Relaxed point defects in LuIn3O6 (Ia-3)

Each is one defect in a periodic cell, named by the atoms that it adds and removes. Nearby atoms may have rearranged, and its site needn't be the most stable one. Unless it was free, the lattice is the bulk crystal's, which may come from another functional.

One O vacancy (In24Lu8O47, charge +2), loosely relaxed in r2SCAN:
79
Lattice="0 0 -10.226 0 10.226 0 10.226 0 0" pbc="T T T"
In 7.665 5.451 -10.217
In 2.55 9.886 -10.219
In 5.121 2.565 -9.882
In 10.218 7.668 -9.886
O 1.049 3.574 -9.056
O 6.669 3.921 -9.091
O 1.58 6.314 -9.103
O 3.972 8.587 -9.105
O 8.648 9.019 -9.11
O 3.579 1.161 -8.958
O 9.136 1.566 -9.022
O 6.215 6.7 -9.027
O 6.326 1.09 -8.668
O 9.038 6.203 -8.658
O 3.886 3.995 -8.647
O 1.192 9.145 -8.644
In 4.887 10.031 -7.864
Lu 2.403 2.623 -7.805
Lu 7.682 2.549 -7.671
In 5.422 5.127 -7.681
Lu 7.701 7.628 -7.657
Lu 2.53 7.686 -7.665
In 9.886 10.219 -7.663
In 0.319 5.147 -7.642
O 1.285 1.121 -6.66
O 9.017 4.005 -6.665
O 3.919 6.28 -6.681
O 6.339 9.091 -6.692
O 6.081 3.415 -6.332
O 1.111 6.686 -6.297
O 9.138 8.65 -6.299
O 3.601 9.217 -6.293
O 8.703 1.193 -6.215
O 1.596 3.904 -6.218
O 6.671 6.246 -6.223
In 0.004 2.565 -5.416
In 5.131 7.675 -5.447
In 2.414 0.237 -5.078
In 7.69 4.777 -5.101
In 2.565 5.466 -5.109
In 7.701 9.888 -5.108
In 10.201 7.634 -4.759
In 5.208 2.642 -4.632
O 6.713 1.207 -3.997
O 3.566 3.921 -4.012
O 8.651 6.304 -4.001
O 1.54 8.965 -3.99
O 1.08 1.529 -3.885
O 9.124 3.538 -3.902
O 4.01 6.7 -3.922
O 6.228 8.667 -3.936
O 3.932 1.127 -3.824
O 6.354 4.055 -3.512
O 1.201 6.193 -3.537
O 9.029 9.117 -3.531
In 5.451 0 -2.599
Lu 2.548 2.554 -2.568
Lu 7.672 7.668 -2.554
Lu 7.694 2.561 -2.52
In 4.779 5.135 -2.544
In 9.887 5.116 -2.542
Lu 2.548 7.65 -2.537
In 0.319 10.192 -2.516
O 9.035 1.097 -1.556
O 1.206 3.985 -1.585
O 6.316 6.212 -1.569
O 3.899 9.18 -1.617
O 6.187 1.566 -1.211
O 4.002 3.526 -1.198
O 9.12 6.684 -1.191
O 1.109 8.656 -1.176
O 1.607 1.206 -1.078
O 8.659 3.919 -1.084
O 3.553 6.31 -1.111
O 6.671 9.038 -1.118
In 10.208 2.55 -0.36
In 5.134 7.657 -0.382
In 7.683 0.316 -0.013
In 2.549 4.805 -0.027

One O vacancy (In24Lu8O47, charge +1, atomic moments summing to 0.6 μB), relaxed in r2SCAN:
79
Lattice="0 0 -10.226 0 10.226 0 10.226 0 0" pbc="T T T"
In 2.557 9.885 -10.219
In 5.124 2.563 -9.882
In 10.224 7.667 -9.889
O 6.683 3.92 -9.113
O 1.579 6.309 -9.111
O 4.003 8.629 -9.062
O 8.658 9.024 -9.118
O 3.562 1.179 -9.012
O 9.138 1.567 -9.029
O 1.09 3.545 -9.028
O 6.223 6.693 -9.035
O 6.325 1.097 -8.667
O 3.906 4.005 -8.651
O 9.039 6.207 -8.661
O 1.198 9.133 -8.647
In 4.839 10.134 -7.759
Lu 2.478 2.605 -7.733
Lu 7.686 2.553 -7.677
In 5.442 5.126 -7.681
Lu 7.694 7.646 -7.666
Lu 2.548 7.676 -7.67
In 9.893 10.222 -7.666
In 0.328 5.136 -7.649
O 1.263 1.114 -6.668
O 9.025 4.009 -6.674
O 3.922 6.255 -6.683
O 6.332 9.098 -6.69
O 6.16 3.49 -6.343
O 1.112 6.691 -6.301
O 9.134 8.653 -6.304
O 3.579 9.144 -6.254
O 8.695 1.193 -6.22
O 1.578 3.915 -6.212
O 6.682 6.279 -6.223
In 0 2.566 -5.426
In 5.128 7.671 -5.448
In 2.475 0.289 -5.078
In 7.668 4.768 -5.108
In 2.562 5.461 -5.108
In 7.686 9.891 -5.112
In 5.117 2.569 -4.776
In 10.209 7.648 -4.764
O 6.69 1.195 -4.011
O 3.537 3.92 -4.004
O 8.648 6.3 -4.007
O 1.552 8.996 -3.999
O 1.077 1.55 -3.89
O 9.115 3.54 -3.908
O 4.01 6.693 -3.921
O 6.224 8.657 -3.927
O 3.915 1.099 -3.671
O 6.299 3.998 -3.562
O 1.195 6.206 -3.536
O 9.029 9.116 -3.535
Lu 2.549 2.556 -2.558
Lu 7.664 2.554 -2.55
In 4.776 5.111 -2.56
In 9.885 5.11 -2.552
Lu 7.669 7.665 -2.558
In 5.453 10.222 -2.579
Lu 2.554 7.659 -2.547
In 0.323 10.205 -2.529
O 9.03 1.103 -1.565
O 1.198 3.996 -1.569
O 6.31 6.204 -1.579
O 3.91 9.149 -1.589
O 6.199 1.563 -1.201
O 4.004 3.528 -1.192
O 9.122 6.682 -1.195
O 1.109 8.655 -1.184
O 1.592 1.198 -1.082
O 8.653 3.914 -1.102
O 3.551 6.307 -1.111
O 6.68 9.027 -1.112
In 10.215 2.554 -0.352
In 5.126 7.661 -0.363
In 7.68 0.323 -0.011
In 2.558 4.792 -0.016
In 7.669 5.449 -0.002

One Lu vacancy (In24Lu7O48, charge -3), loosely relaxed in r2SCAN:
79
Lattice="0 0 -10.226 0 10.226 0 10.226 0 0" pbc="T T T"
In 7.66 0.353 -10.205
In 2.552 4.707 -10.157
In 7.708 5.446 -10.21
In 2.567 9.904 -10.211
In 0.025 7.656 -9.872
In 5.048 2.564 -9.822
O 3.678 1.091 -9.246
O 0.982 3.675 -9.135
O 6.755 3.909 -9.13
O 1.6 6.347 -9.13
O 8.662 9.027 -9.121
O 9.119 1.553 -9.034
O 6.259 6.685 -9.045
O 4.021 8.587 -9.022
O 4.025 4.132 -8.788
O 1.197 9.114 -8.672
O 6.352 1.094 -8.631
O 9.062 6.228 -8.634
In 9.908 0.014 -7.663
In 4.713 0.068 -7.678
Lu 7.672 2.555 -7.67
In 0.408 5.044 -7.661
In 5.438 5.097 -7.677
Lu 2.56 7.668 -7.669
Lu 7.672 7.669 -7.67
O 8.994 4.016 -6.709
O 3.924 6.223 -6.667
O 6.284 9.109 -6.705
O 1.095 0.979 -6.551
O 6.227 3.558 -6.306
O 1.1 6.75 -6.316
O 9.088 8.651 -6.294
O 8.591 1.202 -6.209
O 4.136 1.438 -6.205
O 6.684 6.309 -6.219
O 3.52 8.99 -6.209
O 1.441 4.02 -6.093
In 0.071 2.546 -5.517
In 5.095 7.681 -5.468
In 2.568 0.403 -5.181
In 7.686 4.758 -5.136
In 2.553 5.433 -5.128
In 7.637 9.892 -5.129
In 5.101 2.548 -4.792
In 0.02 7.704 -4.779
O 6.69 1.18 -3.971
O 3.561 3.919 -4.003
O 8.651 6.311 -4.015
O 1.595 9.058 -3.997
O 1.098 1.595 -3.877
O 9.113 3.52 -3.946
O 4.011 6.679 -3.916
O 6.214 8.647 -3.914
O 3.912 1.094 -3.475
O 6.314 4.007 -3.546
O 1.184 6.254 -3.54
O 9.03 9.127 -3.534
In 0.358 0.021 -2.569
Lu 2.56 2.556 -2.556
Lu 7.672 2.555 -2.557
In 9.896 5.095 -2.592
Lu 2.56 7.669 -2.557
Lu 7.673 7.669 -2.557
In 5.45 0.016 -2.521
In 4.761 5.09 -2.544
O 9.032 1.105 -1.567
O 1.206 4.016 -1.638
O 6.316 6.21 -1.579
O 3.936 9.083 -1.573
O 6.232 1.591 -1.167
O 4.021 3.516 -1.236
O 9.132 6.69 -1.199
O 1.109 8.657 -1.197
O 1.558 1.191 -1.111
O 8.655 3.931 -1.143
O 3.524 6.279 -1.116
O 6.695 9.026 -1.098
In 0.019 2.562 -0.322
In 5.1 7.632 -0.333

One Lu vacancy (In24Lu7O48, charge -2, atomic moments summing to 0.8 μB), relaxed in r2SCAN:
79
Lattice="0 0 -10.226 0 10.226 0 10.226 0 0" pbc="T T T"
In 7.664 0.348 -10.213
In 2.555 4.724 -10.177
In 7.699 5.447 -10.214
In 2.559 9.899 -10.215
In 0.018 7.659 -9.877
In 5.067 2.562 -9.839
O 3.669 1.105 -9.223
O 1 3.669 -9.127
O 6.735 3.91 -9.129
O 1.595 6.342 -9.13
O 8.661 9.028 -9.122
O 9.12 1.56 -9.032
O 6.247 6.683 -9.041
O 4.019 8.609 -9.022
O 4.015 4.115 -8.782
O 1.198 9.116 -8.666
O 6.344 1.095 -8.636
O 9.055 6.225 -8.64
In 4.728 0.05 -7.671
In 9.902 0.01 -7.67
Lu 7.672 2.556 -7.67
In 0.392 5.062 -7.667
In 5.443 5.101 -7.67
Lu 2.559 7.668 -7.669
Lu 7.672 7.669 -7.67
O 9.001 4.016 -6.704
O 3.922 6.22 -6.673
O 6.29 9.112 -6.699
O 1.106 0.996 -6.556
O 6.224 3.552 -6.307
O 1.1 6.729 -6.316
O 9.099 8.653 -6.299
O 8.61 1.201 -6.211
O 4.122 1.44 -6.21
O 6.685 6.307 -6.217
O 3.526 8.994 -6.208
O 1.448 4.009 -6.113
In 0.053 2.55 -5.501
In 5.103 7.676 -5.462
In 2.567 0.387 -5.162
In 7.682 4.762 -5.127
In 2.56 5.438 -5.125
In 7.647 9.89 -5.125
In 5.106 2.554 -4.785
In 0.016 7.695 -4.779
O 6.689 1.184 -3.982
O 3.557 3.917 -4.005
O 8.654 6.31 -4.013
O 1.591 9.051 -4
O 1.1 1.59 -3.884
O 9.117 3.525 -3.94
O 4.012 6.68 -3.917
O 6.216 8.649 -3.915
O 3.914 1.096 -3.492
O 6.313 4.009 -3.546
O 1.189 6.243 -3.542
O 9.031 9.124 -3.537
In 0.353 0.013 -2.566
Lu 2.56 2.556 -2.557
Lu 7.672 2.556 -2.557
In 9.895 5.1 -2.583
Lu 2.56 7.668 -2.556
Lu 7.673 7.668 -2.557
In 5.451 0.011 -2.53
In 4.767 5.098 -2.548
O 9.033 1.103 -1.569
O 1.206 4.015 -1.62
O 6.314 6.213 -1.576
O 3.93 9.094 -1.571
O 6.229 1.586 -1.174
O 4.021 3.522 -1.23
O 9.13 6.688 -1.199
O 1.107 8.657 -1.197
O 1.564 1.194 -1.109
O 8.656 3.927 -1.133
O 3.53 6.285 -1.113
O 6.692 9.026 -1.1
In 0.014 2.556 -0.328
In 5.103 7.643 -0.334

One In vacancy (In23Lu8O48, charge -3), loosely relaxed in r2SCAN:
79
Lattice="0 0 -10.226 0 10.226 0 10.226 0 0" pbc="T T T"
In 7.644 0.355 -10.207
In 2.585 4.772 -10.191
In 7.69 5.456 -10.198
In 2.601 9.872 -10.21
In 5.107 2.473 -9.852
In 0.03 7.66 -9.86
O 3.37 1.363 -9.365
O 3.851 8.476 -9.18
O 6.708 3.936 -9.108
O 1.576 6.299 -9.097
O 8.666 9.034 -9.144
O 9.172 1.58 -9.013
O 1.107 3.557 -9.031
O 6.233 6.686 -9.046
O 6.378 1.157 -8.752
O 1.175 9.127 -8.65
O 3.942 4.015 -8.637
O 9.034 6.234 -8.641
In 9.89 -0.001 -7.671
Lu 2.624 2.46 -7.703
Lu 7.615 2.485 -7.666
In 0.353 5.11 -7.672
In 5.473 5.113 -7.67
Lu 7.609 7.746 -7.675
Lu 2.611 7.754 -7.637
O 1.178 1.095 -6.692
O 9.036 3.992 -6.697
O 3.94 6.208 -6.702
O 6.372 9.071 -6.591
O 6.235 3.541 -6.294
O 1.102 6.661 -6.307
O 9.17 8.644 -6.33
O 8.667 1.192 -6.199
O 3.855 1.746 -6.155
O 1.581 3.921 -6.247
O 6.707 6.291 -6.232
O 3.366 8.858 -5.978
In 0.033 2.563 -5.482
In 5.104 7.752 -5.49
In 2.601 0.35 -5.13
In 7.691 4.771 -5.143
In 2.583 5.451 -5.15
In 7.643 9.871 -5.137
In 5.1 2.565 -4.764
In 0.024 7.68 -4.792
O 6.704 1.204 -4.015
O 3.517 3.937 -3.962
O 8.667 6.307 -4.007
O 1.513 9.07 -3.964
O 1.117 1.603 -3.919
O 9.139 3.549 -3.926
O 4.04 6.669 -3.936
O 6.21 8.634 -3.86
O 1.205 6.218 -3.551
O 3.933 1.113 -3.476
O 6.316 4.022 -3.548
O 9.008 9.121 -3.547
In 0.326 0 -2.558
In 5.475 0.001 -2.557
Lu 7.673 2.565 -2.566
In 4.764 5.113 -2.557
In 9.908 5.113 -2.557
Lu 2.578 7.69 -2.598
Lu 7.672 7.664 -2.551
Lu 2.578 2.535 -2.516
O 9.009 1.106 -1.57
O 1.207 4.008 -1.564
O 6.316 6.206 -1.568
O 3.933 9.113 -1.639
O 6.213 1.593 -1.257
O 1.514 1.153 -1.151
O 4.041 3.556 -1.18
O 3.516 6.289 -1.152
O 9.137 6.679 -1.191
O 1.116 8.622 -1.195
O 8.667 3.92 -1.108
O 6.703 9.021 -1.1
In 0.026 2.546 -0.325
In 5.098 7.662 -0.349

One In vacancy (In23Lu8O48, charge -2, atomic moments summing to 0.9 μB), relaxed in r2SCAN:
79
Lattice="0 0 -10.226 0 10.226 0 10.226 0 0" pbc="T T T"
In 7.655 0.342 -10.216
In 2.578 4.774 -10.194
In 7.685 5.445 -10.21
In 2.594 9.86 -10.22
In 5.1 2.493 -9.861
In 0.031 7.659 -9.868
O 3.388 1.341 -9.348
O 3.859 8.481 -9.178
O 6.701 3.914 -9.111
O 1.579 6.304 -9.095
O 8.666 9.031 -9.143
O 9.145 1.582 -9.015
O 1.105 3.552 -9.029
O 6.229 6.67 -9.049
O 6.364 1.142 -8.726
O 1.174 9.128 -8.654
O 3.936 4.01 -8.639
O 9.033 6.226 -8.648
In 9.888 0 -7.672
Lu 2.613 2.468 -7.695
In 0.357 5.112 -7.67
In 5.461 5.111 -7.671
Lu 7.631 7.714 -7.697
Lu 7.629 2.508 -7.647
Lu 2.612 7.756 -7.647
O 1.175 1.095 -6.687
O 9.034 4 -6.693
O 3.937 6.217 -6.7
O 6.368 9.079 -6.614
O 6.23 3.555 -6.292
O 1.106 6.675 -6.312
O 9.141 8.643 -6.327
O 8.666 1.194 -6.199
O 3.862 1.744 -6.164
O 1.579 3.922 -6.246
O 6.702 6.309 -6.231
O 3.399 8.889 -5.998
In 0.031 2.566 -5.473
In 5.105 7.724 -5.477
In 2.596 0.369 -5.121
In 7.687 4.778 -5.132
In 2.577 5.45 -5.146
In 7.656 9.886 -5.122
In 5.1 2.57 -4.761
In 0.019 7.676 -4.791
O 6.697 1.205 -4.008
O 3.52 3.938 -3.966
O 8.665 6.308 -4.007
O 1.532 9.064 -3.985
O 1.113 1.598 -3.913
O 9.136 3.549 -3.924
O 4.034 6.67 -3.933
O 6.223 8.641 -3.885
O 1.204 6.217 -3.555
O 3.933 1.116 -3.479
O 6.317 4.018 -3.544
O 9.02 9.121 -3.546
In 0.333 0.001 -2.559
In 5.47 0 -2.557
Lu 7.676 2.562 -2.563
In 4.768 5.112 -2.557
In 9.91 5.112 -2.557
Lu 2.573 7.68 -2.593
Lu 2.574 2.545 -2.52
Lu 7.678 7.663 -2.549
O 9.019 1.104 -1.569
O 1.204 4.008 -1.561
O 6.318 6.207 -1.573
O 3.933 9.109 -1.635
O 6.221 1.585 -1.23
O 4.036 3.554 -1.181
O 9.137 6.676 -1.19
O 1.113 8.629 -1.203
O 1.529 1.16 -1.135
O 8.666 3.916 -1.108
O 3.52 6.287 -1.148
O 6.698 9.021 -1.106
In 5.101 7.656 -0.355
In 0.02 2.548 -0.324

One interstitial O atom (In24Lu8O49, charge -2), loosely relaxed in r2SCAN:
81
Lattice="0 0 -10.226 0 10.226 0 10.226 0 0" pbc="T T T"
In 7.643 0.371 -10.225
In 2.562 4.772 -10.221
In 7.677 5.439 -10.224
In 2.419 9.964 -10.119
In 5.129 2.569 -9.887
In 0.006 7.641 -9.855
O 3.719 1.175 -9.184
O 1.124 1.124 -9.105
O 8.861 1.718 -9.111
O 1.046 3.717 -9.052
O 6.649 3.954 -9.115
O 1.623 6.314 -9.13
O 8.646 9.066 -9.143
O 6.206 6.707 -9.034
O 3.977 8.653 -9.013
O 3.882 3.973 -8.659
O 6.318 1.096 -8.608
O 9.016 6.221 -8.642
O 1.118 8.86 -8.509
In 9.967 0.108 -7.809
Lu 2.387 2.382 -7.843
In 4.775 0.006 -7.669
In 0.343 5.128 -7.656
In 5.416 5.108 -7.684
Lu 7.686 7.71 -7.678
Lu 7.63 2.579 -7.643
Lu 2.586 7.63 -7.647
O 9.012 4.036 -6.663
O 6.306 9.121 -6.672
O 3.936 6.181 -6.639
O 1.178 1.043 -6.511
O 8.655 1.214 -6.253
O 3.978 1.567 -6.346
O 6.184 3.588 -6.293
O 1.57 3.88 -6.253
O 1.116 6.646 -6.272
O 9.124 8.665 -6.314
O 6.694 6.325 -6.227
O 3.566 9.01 -6.19
In 0.009 2.557 -5.455
In 5.125 7.664 -5.434
In 2.571 0.34 -5.1
In 7.666 4.793 -5.105
In 2.545 5.412 -5.118
In 7.704 9.895 -5.14
In 5.111 2.544 -4.813
In 0.007 7.677 -4.788
O 6.71 1.192 -4.023
O 3.59 3.933 -4.046
O 8.658 6.318 -3.993
O 1.589 9.014 -4.006
O 1.098 1.621 -3.911
O 9.123 3.555 -3.924
O 4.003 6.692 -3.902
O 6.237 8.655 -3.909
O 3.957 1.112 -3.582
O 6.328 4 -3.535
O 1.195 6.204 -3.52
O 9.048 9.123 -3.547
In 0.374 0.003 -2.586
In 5.442 0.003 -2.551
Lu 2.582 2.584 -2.599
In 4.795 5.122 -2.564
Lu 7.712 2.548 -2.544
In 9.898 5.087 -2.526
Lu 2.551 7.684 -2.518
Lu 7.688 7.686 -2.541
O 9.068 1.083 -1.584
O 1.216 3.974 -1.574
O 6.32 6.234 -1.572
O 3.915 9.121 -1.562
O 1.724 1.114 -1.369
O 6.223 1.585 -1.214
O 4.039 3.563 -1.217
O 9.126 6.679 -1.181
O 1.085 8.642 -1.162
O 8.668 3.913 -1.105
O 3.557 6.303 -1.107
O 6.683 9.045 -1.104
In 0.109 2.416 -0.263
In 5.089 7.701 -0.332

One interstitial O atom (In24Lu8O49, charge -1, atomic moments summing to 0.9 μB), loosely relaxed in r2SCAN:
81
Lattice="0 0 -10.226 0 10.226 0 10.226 0 0" pbc="T T T"
In 7.641 0.361 -10.224
In 7.675 5.446 -10.224
In 2.508 9.924 -10.162
In 5.144 2.573 -9.893
In 0.001 7.648 -9.868
O 3.726 1.178 -9.185
O 1.189 1.085 -9.073
O 8.917 1.679 -9.083
O 1.072 3.662 -9.063
O 6.663 3.949 -9.113
O 1.598 6.314 -9.123
O 8.652 9.054 -9.141
O 6.208 6.701 -9.033
O 3.987 8.643 -9.014
O 3.89 3.984 -8.666
O 6.332 1.096 -8.614
O 9.022 6.22 -8.647
O 1.142 8.932 -8.537
In 9.894 0.067 -7.755
Lu 2.458 2.421 -7.807
In 4.791 0.001 -7.672
In 0.341 5.119 -7.663
In 5.423 5.108 -7.681
Lu 7.677 7.691 -7.675
Lu 7.629 2.578 -7.64
Lu 2.586 7.627 -7.645
O 9.02 4.028 -6.669
O 3.931 6.188 -6.651
O 6.31 9.116 -6.673
O 1.173 1.05 -6.566
O 3.979 1.561 -6.338
O 6.183 3.577 -6.294
O 1.573 3.878 -6.258
O 1.109 6.653 -6.284
O 9.121 8.663 -6.314
O 8.655 1.213 -6.236
O 6.69 6.32 -6.224
O 3.559 9.014 -6.201
In 0.006 2.563 -5.451
In 5.122 7.663 -5.438
In 2.574 0.332 -5.102
In 7.664 4.788 -5.108
In 2.544 5.418 -5.123
In 7.691 9.893 -5.129
In 5.104 2.547 -4.805
In 0.003 7.674 -4.786
O 6.697 1.196 -4.024
O 3.571 3.931 -4.038
O 8.656 6.314 -3.999
O 1.581 9.02 -4.001
O 1.111 1.592 -3.917
O 9.128 3.552 -3.921
O 4.001 6.69 -3.908
O 6.228 8.656 -3.912
O 3.938 1.112 -3.562
O 6.321 4.003 -3.539
O 1.196 6.208 -3.529
O 9.041 9.122 -3.545
In 0.358 0.003 -2.577
In 5.445 0.005 -2.554
Lu 2.577 2.593 -2.591
Lu 7.696 2.551 -2.557
In 4.791 5.122 -2.567
In 9.895 5.099 -2.537
Lu 2.551 7.675 -2.532
Lu 7.68 7.68 -2.549
O 9.058 1.091 -1.575
O 1.206 3.987 -1.575
O 6.316 6.23 -1.573
O 3.915 9.123 -1.57
O 1.653 1.177 -1.264
O 6.228 1.582 -1.215
O 4.033 3.56 -1.216
O 9.125 6.686 -1.189
O 1.099 8.668 -1.16
O 8.656 3.917 -1.11
O 3.553 6.31 -1.106
O 6.682 9.04 -1.106
In 0.038 2.483 -0.289
In 5.1 7.692 -0.334
In 2.565 4.78 -0.004

One interstitial Lu atom (In24Lu9O48, charge +3), relaxed in r2SCAN:
81
Lattice="0 0 -10.226 0 10.226 0 10.226 0 0" pbc="T T T"
In 7.334 0.256 -10.183
In 2.634 4.802 -10.196
In 0.043 7.331 -9.972
In 5.139 2.635 -9.864
O 8.688 9.019 -9.259
O 3.627 1.26 -9.076
O 6.726 3.889 -9.1
O 1.637 6.33 -9.1
O 6.214 6.655 -9.055
O 9.258 1.537 -9.021
O 1.151 3.625 -8.968
O 4.079 8.685 -9.041
O 9.039 6.147 -8.687
O 1.207 9.259 -8.687
O 6.332 1.127 -8.589
O 3.949 4.042 -8.632
Lu 7.67 7.642 -7.727
Lu 2.584 7.726 -7.67
In 4.803 0.032 -7.594
Lu 2.603 2.602 -7.625
Lu 7.726 2.557 -7.643
In 0.364 5.137 -7.593
In 5.475 5.113 -7.64
In 9.972 10.183 -7.332
O 9.055 4.013 -6.656
O 3.918 6.246 -6.706
O 6.338 9.099 -6.727
O 1.261 1.152 -6.6
O 4.042 1.595 -6.279
O 6.245 3.521 -6.31
O 1.127 6.726 -6.338
O 9.101 8.589 -6.332
O 1.597 3.949 -6.187
O 6.706 6.308 -6.246
O 3.571 9.054 -6.215
O 8.686 1.187 -6.149
In 5.114 7.64 -5.476
In 0.033 2.634 -5.425
In 2.636 0.363 -5.089
In 7.64 4.752 -5.114
In 2.588 5.475 -5.115
In 7.592 9.864 -5.139
In 5.113 2.587 -4.753
In 10.196 7.593 -4.803
O 1.542 9.04 -4.079
O 6.656 1.172 -4.014
O 3.521 3.918 -3.982
O 8.631 6.278 -4.043
O 1.127 1.638 -3.896
O 9.101 3.501 -3.89
O 3.982 6.706 -3.919
O 6.186 8.631 -3.95
O 1.173 6.214 -3.573
O 8.968 9.076 -3.627
O 3.89 1.127 -3.501
O 6.309 3.981 -3.522
In 0.257 0.045 -2.894
Lu 7.643 2.5 -2.558
In 4.752 5.114 -2.588
In 9.864 5.089 -2.637
Lu 7.625 7.625 -2.604
Lu 2.501 7.669 -2.585
In 5.426 10.195 -2.634
Lu 2.558 2.584 -2.501
O 6.278 6.186 -1.598
O 3.897 9.099 -1.64
O 9.023 0.97 -1.538
O 1.187 4.078 -1.542
O 9.075 6.6 -1.262
O 6.149 1.542 -1.187
O 4.014 3.571 -1.173
O 0.969 8.686 -1.206
O 6.602 8.967 -1.152
O 8.589 3.896 -1.128
O 3.501 6.337 -1.128
O 1.54 1.203 -0.97
In 5.089 7.591 -0.364
In 10.182 2.893 -0.258
In 7.593 5.424 -0.033
In 2.896 9.97 -0.045
Lu 0.001 10.225 0

One interstitial Lu atom (In24Lu9O48, charge +2, atomic moments summing to 0.7 μB), relaxed in r2SCAN:
81
Lattice="0 0 -10.226 0 10.226 0 10.226 0 0" pbc="T T T"
In 7.347 0.283 -10.177
In 2.623 4.796 -10.201
In 5.131 2.63 -9.867
In 0.051 7.345 -9.945
O 8.7 9.015 -9.232
O 3.614 1.247 -9.092
O 6.724 3.893 -9.1
O 1.64 6.313 -9.085
O 9.23 1.526 -9.016
O 1.135 3.612 -8.981
O 6.212 6.654 -9.05
O 4.084 8.674 -9.034
O 9.033 6.143 -8.675
O 1.212 9.231 -8.699
O 6.314 1.142 -8.588
O 3.94 4.031 -8.632
Lu 7.667 7.636 -7.718
Lu 2.591 7.717 -7.667
In 4.797 0.026 -7.605
Lu 2.586 2.585 -7.642
Lu 7.717 2.56 -7.636
In 0.361 5.129 -7.598
In 5.469 5.108 -7.646
In 9.944 10.177 -7.347
O 9.049 4.015 -6.654
O 3.921 6.24 -6.702
O 6.334 9.1 -6.724
O 1.248 1.136 -6.614
O 4.032 1.595 -6.288
O 6.24 3.525 -6.306
O 1.126 6.723 -6.335
O 9.085 8.588 -6.315
O 1.596 3.94 -6.197
O 6.702 6.306 -6.241
O 3.573 9.049 -6.212
O 8.675 1.194 -6.144
In 5.12 7.645 -5.47
In 0.027 2.622 -5.431
In 2.63 0.36 -5.097
In 7.646 4.758 -5.108
In 2.582 5.469 -5.12
In 7.598 9.866 -5.131
In 5.108 2.582 -4.758
In 10.201 7.604 -4.798
O 1.553 9.033 -4.084
O 6.655 1.178 -4.016
O 3.525 3.921 -3.987
O 8.632 6.287 -4.032
O 1.143 1.64 -3.914
O 9.101 3.503 -3.893
O 3.987 6.701 -3.922
O 6.196 8.631 -3.941
O 1.178 6.211 -3.574
O 8.98 9.092 -3.614
O 3.893 1.126 -3.504
O 6.306 3.986 -3.526
In 0.284 0.051 -2.881
Lu 7.636 2.51 -2.561
In 4.759 5.119 -2.583
In 9.867 5.096 -2.631
Lu 7.642 7.641 -2.587
Lu 2.51 7.666 -2.592
In 5.431 10.2 -2.623
Lu 2.562 2.591 -2.51
O 1.194 4.083 -1.553
O 6.287 6.196 -1.597
O 3.913 9.085 -1.641
O 9.017 0.997 -1.528
O 6.144 1.552 -1.195
O 4.016 3.573 -1.179
O 9.092 6.613 -1.249
O 0.997 8.698 -1.211
O 8.587 3.913 -1.143
O 3.504 6.333 -1.128
O 6.614 8.98 -1.136
O 1.529 1.209 -0.998
In 5.097 7.597 -0.362
In 10.176 2.879 -0.284
In 2.881 9.944 -0.052
Lu 0.001 -0.001 -0.001
In 7.604 5.43 -0.028

One interstitial In atom (In25Lu8O48, charge +3), loosely relaxed in r2SCAN:
81
Lattice="0 0 -10.226 0 10.226 0 10.226 0 0" pbc="T T T"
In 5.154 2.587 -9.926
In 10.217 7.678 -9.91
O 6.75 3.9 -9.126
O 1.538 6.292 -9.122
O 4.042 8.657 -9.082
O 8.67 9.046 -9.071
O 3.431 1.221 -9.031
In 1.257 1.252 -8.975
O 9.292 1.572 -9.029
O 1.201 3.428 -9.004
O 6.206 6.673 -9.045
O 6.296 1.105 -8.691
O 3.997 4.057 -8.712
O 9.027 6.228 -8.671
O 1.199 9.288 -8.655
Lu 7.656 2.533 -7.653
In 5.513 5.131 -7.679
Lu 7.618 7.63 -7.679
Lu 2.575 7.656 -7.694
In 4.783 10.21 -7.662
In 0.304 5.152 -7.637
In 9.726 10.025 -7.431
Lu 2.896 2.894 -7.333
O 1.224 1.198 -6.799
O 9.021 3.98 -6.705
O 3.896 6.185 -6.724
O 6.3 9.113 -6.696
O 6.187 3.503 -6.333
O 1.104 6.748 -6.326
O 8.658 1.145 -6.188
O 4.059 1.515 -6.233
O 1.517 3.994 -6.17
O 6.666 6.289 -6.22
O 9.016 8.529 -6.215
O 3.524 9.019 -6.246
In 5.104 7.655 -5.46
In 10.213 2.565 -5.446
In 2.591 0.301 -5.074
In 7.658 4.767 -5.125
In 2.551 5.51 -5.097
In 7.614 9.843 -5.071
In 5.133 2.547 -4.717
In 10.22 7.649 -4.734
O 6.675 1.182 -4.023
O 3.505 3.894 -4.042
O 8.636 6.301 -4.03
O 1.56 9.024 -3.998
O 1.107 1.536 -3.934
O 9.115 3.531 -3.93
O 4.01 6.662 -3.938
O 6.199 8.633 -3.926
O 6.291 4.007 -3.564
O 1.185 6.204 -3.556
O 3.903 1.102 -3.479
O 9.022 9.127 -3.515
Lu 7.633 2.547 -2.612
Lu 2.534 2.572 -2.572
In 4.77 5.102 -2.571
In 9.847 5.155 -2.616
Lu 2.55 7.614 -2.597
Lu 7.655 7.652 -2.576
In 5.495 10.217 -2.58
In 0.319 10.214 -2.549
O 4.015 9.012 -1.699
O 9.047 1.156 -1.556
O 1.147 4.04 -1.57
O 6.304 6.197 -1.594
O 6.23 1.556 -1.204
O 3.983 3.522 -1.208
O 8.531 4.012 -1.214
O 9.13 6.711 -1.208
O 1.16 8.67 -1.181
O 3.534 6.297 -1.113
O 6.714 9.019 -1.101
O 1.574 1.197 -0.938
In 10.027 2.798 -0.5
In 5.158 7.612 -0.384
In 2.802 9.726 -0.203
In 7.678 0.316 -0.013
In 2.567 4.78 -0.017
In 7.65 5.493 -0.01
